Relaxed structures: GaN/In0.375Ga0.625N on In0.125Ga0.875N(0001)

Each layer is strained to the substrate's lattice, and an alloy is one quasirandom cell.

A superlattice of the two layers (Ga40In8N48), relaxed in r2SCAN:
96
Lattice="6.454 0 0 -3.227 5.5893 0 0 0 31.8914" pbc="T T T"
N 1.608 0.912 0.617
N 4.822 0.912 0.612
N 3.215 3.724 0.579
N -0.012 3.721 0.793
Ga 3.216 1.859 1.246
Ga -0.012 1.831 1.279
Ga -1.645 4.654 1.298
Ga 1.622 4.655 1.296
N -0.009 1.843 3.235
N 3.218 1.86 3.215
N -1.635 4.654 3.247
N 1.617 4.654 3.247
Ga -0.009 3.717 3.846
Ga 1.607 0.927 3.868
Ga 4.83 0.927 3.868
Ga 3.218 3.715 3.879
N 1.612 0.929 5.822
N 4.834 0.928 5.822
N -0.005 3.721 5.809
N 3.222 3.719 5.83
Ga -0.004 1.861 6.448
Ga -1.614 4.653 6.449
Ga 1.606 4.653 6.449
Ga 3.223 1.857 6.458
N 0 1.862 8.403
N 3.227 1.859 8.411
N -1.612 4.656 8.404
N 1.611 4.656 8.404
Ga 1.611 0.929 9.037
Ga 4.843 0.929 9.036
Ga 0 3.723 9.037
Ga 3.227 3.726 9.028
N 1.614 0.932 10.994
N 4.848 0.932 10.992
N 0.004 3.725 10.994
N 3.231 3.729 10.98
Ga 0.004 1.865 11.637
Ga 3.232 1.869 11.608
Ga -1.612 4.655 11.619
Ga 1.621 4.656 11.619
N 0.006 1.869 13.604
N 3.235 1.875 13.556
N -1.613 4.655 13.571
N 1.628 4.656 13.571
Ga 1.642 0.929 14.192
Ga 4.827 0.928 14.198
Ga 3.234 3.724 14.221
Ga 0.008 3.751 14.211
N 1.73 0.888 16.126
N 4.749 0.886 16.136
N 3.238 3.721 16.193
N 0.014 3.844 16.163
In 0.016 1.852 16.844
Ga -1.608 4.682 16.818
Ga 1.635 4.678 16.829
Ga 3.236 1.854 16.853
N -1.693 4.733 18.769
N 1.725 4.727 18.794
N 3.236 1.86 18.851
N 0.024 1.762 18.951
Ga 4.856 0.939 19.532
Ga 3.256 3.74 19.473
In 0.005 3.761 19.542
Ga 1.628 0.92 19.554
N 3.337 3.689 21.44
N 4.857 1.023 21.489
N 1.62 0.919 21.551
N -0.071 3.685 21.642
Ga 3.248 1.876 22.134
Ga -0.001 1.869 22.221
Ga -1.609 4.643 22.228
In 1.657 4.657 22.287
N 3.228 1.888 24.06
N -0.008 1.969 24.202
N -1.545 4.601 24.188
N 1.538 4.603 24.393
In 1.632 0.938 24.991
Ga -0.027 3.733 24.977
In 4.812 0.97 25.055
In 3.256 3.695 25.108
N -0.032 3.835 27.013
N 1.706 0.889 27.147
N 4.718 0.898 27.189
N 3.214 3.708 27.262
In -0.007 1.881 27.844
Ga -1.619 4.67 27.81
Ga 1.579 4.664 27.793
Ga 3.207 1.849 27.901
N -1.713 4.713 29.774
N 1.679 4.708 29.765
N 3.208 1.855 29.879
N -0.015 1.758 29.958
Ga 1.601 0.911 30.538
Ga 4.82 0.909 30.529
Ga 3.209 3.74 30.475
In -0.016 3.754 30.572

A superlattice of the two layers (Ga40In8N48), relaxed in r2SCAN:
96
Lattice="6.454 0 0 -3.227 5.5893 0 0 0 31.8914" pbc="T T T"
N -0.013 1.841 0.579
N 3.221 1.861 0.553
N -1.638 4.651 0.59
N 1.61 4.651 0.758
Ga 1.607 0.927 1.219
Ga -0.027 3.706 1.243
Ga 4.827 0.944 1.265
Ga 3.231 3.705 1.273
N 1.609 0.927 3.185
N 4.831 0.938 3.215
N -0.018 3.714 3.202
N 3.229 3.712 3.221
Ga -0.004 1.857 3.837
Ga 3.217 1.855 3.846
Ga -1.618 4.655 3.837
Ga 1.603 4.651 3.819
N -0.002 1.858 5.791
N 3.22 1.857 5.797
N -1.617 4.657 5.791
N 1.608 4.654 5.78
Ga 1.608 0.927 6.427
Ga 4.838 0.926 6.417
Ga -0.003 3.723 6.417
Ga 3.222 3.725 6.416
N 1.611 0.929 8.38
N 4.841 0.928 8.373
N -0.001 3.725 8.374
N 3.226 3.727 8.373
Ga -0.002 1.863 9.008
Ga 3.228 1.862 8.999
Ga -1.613 4.654 9.009
Ga 1.612 4.656 9.008
N 0.001 1.866 10.964
N 3.231 1.864 10.95
N -1.61 4.656 10.965
N 1.614 4.657 10.964
Ga 1.621 0.935 11.581
Ga 4.839 0.934 11.588
Ga 0.004 3.727 11.605
Ga 3.229 3.722 11.589
N 1.628 0.939 13.529
N 4.837 0.937 13.54
N 3.231 3.719 13.541
N 0.008 3.729 13.572
Ga 0.009 1.843 14.163
Ga 3.229 1.862 14.197
Ga -1.624 4.675 14.161
Ga 1.637 4.671 14.179
N 0.017 1.753 16.101
N -1.698 4.727 16.098
N 1.72 4.719 16.127
N 3.229 1.862 16.171
Ga 1.607 0.928 16.823
Ga 4.865 0.945 16.8
In -0.001 3.725 16.812
Ga 3.252 3.738 16.791
N 3.334 3.693 18.745
N 1.61 0.931 18.825
N 4.868 1.038 18.76
N -0.072 3.683 18.915
Ga 3.249 1.878 19.411
Ga 0 1.875 19.517
Ga -1.607 4.65 19.503
In 1.649 4.67 19.558
N 3.239 1.885 21.338
N -0.003 1.972 21.493
N -1.536 4.602 21.464
N 1.544 4.604 21.668
In 1.641 0.938 22.269
In 4.818 0.968 22.342
Ga -0.019 3.737 22.262
In 3.262 3.696 22.381
N -0.017 3.837 24.296
N 1.72 0.889 24.419
N 4.732 0.897 24.476
N 3.226 3.71 24.54
In 0.011 1.881 25.121
Ga -1.605 4.673 25.086
Ga 1.592 4.664 25.084
Ga 3.215 1.848 25.177
N -1.698 4.72 27.047
N 3.213 1.85 27.15
N 1.692 4.707 27.066
N 0.009 1.753 27.231
Ga 3.239 3.73 27.744
Ga 1.615 0.909 27.836
Ga 4.833 0.927 27.799
In -0.016 3.745 27.851
N 3.327 3.67 29.718
N 1.616 0.913 29.828
N 4.833 1.024 29.756
N -0.093 3.671 29.954
Ga -0.013 1.836 30.493
Ga 3.234 1.865 30.451
Ga -1.636 4.647 30.513
In 1.651 4.66 30.534
